Relaxed structures: Cmcm TaB(010) on Fm-3m KCl(100)

2 cells of TaB(010) on 1 of KCl(100), with [10-1] along [011]; the film is strained by −1.0% and −4.7% in the plane and +1.8% along its normal. The learned potential PET-MAD placed the film on the substrate, for up to three pairs of terminations. DFT then relaxed up to 6 Å on each side of the interface, with the rest of the substrate held and the rest of the film rigid, and the same atoms of each slab alone.

The interface (12 B, 6 Cl, 6 K and 12 Ta atoms), relaxed in r2SCAN+rVV10:
36
Lattice="4.4126 0 0 0 4.4126 0 0 0 43.2" pbc="T T F"
Cl 4.41 0.002 6.663
K 2.205 2.208 6.689
K 0.007 0.005 9.781
Cl 2.209 2.209 9.782
Cl 0 0 12.906
K 2.206 2.206 12.906
K 0 0 16.026
Cl 2.206 2.206 16.026
Cl 0.023 0.002 19.137
K 2.229 2.209 19.136
Cl 2.264 2.2 22.236
K 0.055 4.405 22.255
B 0.062 2.2 24.95
Ta 2.269 2.2 24.878
B 2.269 4.407 24.95
Ta 0.063 4.407 25.491
Ta 0.064 2.201 27.297
Ta 2.27 4.407 27.297
B 0.064 4.407 28.012
B 2.27 2.201 28.104
B 1.174 1.105 29.103
B 3.365 3.296 29.102
Ta 3.374 1.096 29.878
Ta 1.165 3.305 29.878
Ta 1.167 1.097 31.714
Ta 3.373 3.304 31.714
B 3.374 1.097 32.462
B 1.167 3.304 32.462
B 0.065 2.201 33.528
B 2.271 4.407 33.528
Ta 2.271 2.2 34.243
Ta 0.065 4.406 34.243
Ta 0.067 2.199 36.152
Ta 2.274 4.405 36.152
B 2.274 2.199 36.566
B 0.068 4.405 36.566

The strained slab of Cmcm TaB(010) alone (12 B and 12 Ta atoms), relaxed in r2SCAN+rVV10:
24
Lattice="4.4126 0 0 0 4.4126 0 0 0 25.6" pbc="T T F"
B 0.063 2.202 6.929
B 2.269 4.409 6.929
Ta 2.269 2.202 7.396
Ta 0.062 4.409 7.396
Ta 0.062 2.203 9.338
Ta 2.268 4.409 9.338
B 2.268 2.203 10.045
B 0.062 4.409 10.045
B 1.165 1.099 11.131
B 3.371 3.305 11.131
Ta 3.371 1.099 11.892
Ta 1.165 3.305 11.892
Ta 1.165 1.099 13.719
Ta 3.371 3.306 13.719
B 3.372 1.099 14.467
B 1.166 3.305 14.467
B 0.063 2.203 15.533
B 2.269 4.409 15.533
Ta 2.27 2.202 16.248
Ta 0.064 4.408 16.248
Ta 0.066 2.201 18.157
Ta 2.272 4.407 18.157
B 2.273 2.201 18.571
B 0.066 4.407 18.571

The interface (12 B, 6 Cl, 6 K and 12 Ta atoms), relaxed in r2SCAN+rVV10:
36
Lattice="4.4126 0 0 0 4.4126 0 0 0 43.2" pbc="T T F"
Cl 4.41 0.002 6.613
K 2.205 2.208 6.639
K 0.007 0.005 9.731
Cl 2.209 2.209 9.731
Cl 0 0 12.855
K 2.206 2.206 12.855
K 0 0 15.976
Cl 2.206 2.206 15.976
Cl 4.397 4.399 19.046
K 2.19 2.193 19.116
K 4.375 4.38 22.084
Cl 2.161 2.175 22.346
Ta 2.124 2.18 25.185
Ta 4.332 4.386 25.367
B 4.332 2.18 26.076
B 2.125 4.386 26.076
B 3.213 1.092 27.032
B 1.037 3.268 27.033
Ta 1.019 1.074 27.848
Ta 3.23 3.285 27.848
Ta 3.229 1.075 29.716
Ta 1.02 3.284 29.716
B 1.021 1.076 30.484
B 3.227 3.283 30.484
B 2.125 2.18 31.512
B 4.331 4.386 31.512
Ta 4.331 2.18 32.276
Ta 2.124 4.386 32.276
Ta 2.124 2.178 34.099
Ta 4.33 4.384 34.099
B 4.33 2.178 34.891
B 2.124 4.385 34.891
B 3.227 1.073 35.833
B 1.02 3.28 35.833
Ta 1.019 1.075 36.66
Ta 3.225 3.281 36.66

The strained slab of Cmcm TaB(010) alone (12 B and 12 Ta atoms), relaxed in r2SCAN+rVV10:
24
Lattice="4.4126 0 0 0 4.4126 0 0 0 25.6" pbc="T T F"
Ta 2.115 2.179 7.08
Ta 4.321 4.385 7.08
B 4.321 2.179 7.878
B 2.115 4.385 7.878
B 3.218 1.076 8.826
B 1.012 3.282 8.826
Ta 1.011 1.076 9.649
Ta 3.218 3.282 9.649
Ta 3.218 1.076 11.521
Ta 1.012 3.282 11.521
B 1.012 1.075 12.288
B 3.218 3.282 12.288
B 2.115 2.179 13.315
B 4.321 4.386 13.315
Ta 4.321 2.179 14.08
Ta 2.115 4.385 14.08
Ta 2.114 2.177 15.903
Ta 4.32 4.383 15.903
B 4.321 2.178 16.695
B 2.114 4.384 16.695
B 3.217 1.073 17.637
B 1.011 3.279 17.637
Ta 1.009 1.074 18.464
Ta 3.216 3.28 18.464
